Relaxed crystal structures

RuSbAs (Pmn21), relaxed in r2SCAN+rVV10:
{"group": "Pmn2_1", "cell": {"a": 3.099, "b": 6.447, "c": 5.692}, "sites": [["Ru", "2a", 0, 0.7667, 0], ["As", "2a", 0, 0.1095, 0.1914], ["Sb", "2a", 0, 0.3842, 0.8381]]}

RhSbAs (P21/c), relaxed in r2SCAN+rVV10:
{"group": "P2_1/c", "cell": {"a": 6.362, "b": 6.333, "c": 6.412, "beta": 114.95}, "sites": [["Rh", "4e", 0.2847, 0.0079, 0.2939], ["As", "4e", 0.3473, 0.363, 0.1752], ["Sb", "4e", 0.1555, 0.6288, 0.3659]]}

Ge2SbAs3 (Pbam), relaxed in r2SCAN+rVV10:
{"group": "Pbam", "cell": {"a": 15.359, "b": 10.306, "c": 3.818}, "sites": [["Ge", "4h", 0.1393, 0.4176, 0.5], ["Ge", "4g", 0.2639, 0.1964, 0], ["As", "4g", 0.1051, 0.559, 0], ["As", "4h", 0.2895, 0.3429, 0.5], ["As", "4g", 0.1193, 0.0851, 0], ["Sb", "4h", 0.0347, 0.2114, 0.5]]}

Si2SbAs3 (Pbam), relaxed in r2SCAN+rVV10:
{"group": "Pbam", "cell": {"a": 15.444, "b": 10.209, "c": 3.734}, "sites": [["Si", "4h", 0.1452, 0.4091, 0.5], ["Si", "4g", 0.2599, 0.1849, 0], ["As", "4g", 0.1147, 0.5478, 0], ["As", "4h", 0.2877, 0.3262, 0.5], ["As", "4g", 0.1194, 0.0799, 0], ["Sb", "4h", 0.0369, 0.2134, 0.5]]}

Ge2SbAs3 (Pbam), relaxed in r2SCAN:
{"group": "Pbam", "cell": {"a": 15.768, "b": 10.582, "c": 3.816}, "sites": [["Ge", "4h", 0.1463, 0.4155, 0.5], ["Ge", "4g", 0.2641, 0.1938, 0], ["As", "4g", 0.1115, 0.5529, 0], ["As", "4h", 0.2914, 0.336, 0.5], ["As", "4g", 0.1212, 0.091, 0], ["Sb", "4h", 0.0413, 0.2174, 0.5]]}

Ge4SbAs7 (Pmc21), relaxed in r2SCAN+rVV10:
{"group": "Pmc2_1", "cell": {"a": 3.77, "b": 10.304, "c": 15.206}, "sites": [["Ge", "2b", 0.5, 0.1676, 0.139], ["Ge", "2b", 0.5, 0.3356, 0.8591], ["Ge", "2a", 0, 0.9468, 0.2657], ["Ge", "2a", 0, 0.5535, 0.7351], ["As", "2a", 0, 0.3094, 0.1034], ["As", "2a", 0, 0.1944, 0.8966], ["As", "2b", 0.5, 0.0951, 0.2911], ["As", "2b", 0.5, 0.4071, 0.7071], ["As", "2a", 0, 0.8349, 0.1199], ["As", "2a", 0, 0.6495, 0.8872], ["Sb", "2b", 0.5, 0.9617, 0.0339], ["As", "2b", 0.5, 0.5266, 0.9569]]}

Ge2SbAs3 (P3m1), relaxed in r2SCAN+rVV10:
{"group": "P3m1", "cell": {"a": 3.811, "c": 12.302}, "sites": [["Ge", "1a", 0, 0, 0.101], ["Ge", "1a", 0, 0, 0.9012], ["As", "1b", "1/3", "2/3", 0.1908], ["As", "1b", "1/3", "2/3", 0.8113], ["Sb", "1c", "2/3", "1/3", 0.4438], ["As", "1a", 0, 0, 0.5649]]}

Ge2SbAs3 (Pmc21), relaxed in r2SCAN+rVV10:
{"group": "Pmc2_1", "cell": {"a": 3.818, "b": 10.345, "c": 15.296}, "sites": [["Ge", "2b", 0.5, 0.1681, 0.1393], ["Ge", "2a", 0, 0.9461, 0.2643], ["As", "2a", 0, 0.3074, 0.1028], ["As", "2b", 0.5, 0.0925, 0.2898], ["As", "2a", 0, 0.8368, 0.1186], ["Sb", "2b", 0.5, 0.9638, 0.0344], ["Ge", "2b", 0.5, 0.3346, 0.8583], ["Ge", "2a", 0, 0.5537, 0.7328], ["As", "2a", 0, 0.1938, 0.8943], ["As", "2b", 0.5, 0.4077, 0.7071], ["Sb", "2a", 0, 0.6581, 0.8958], ["As", "2b", 0.5, 0.5128, 0.9648]]}
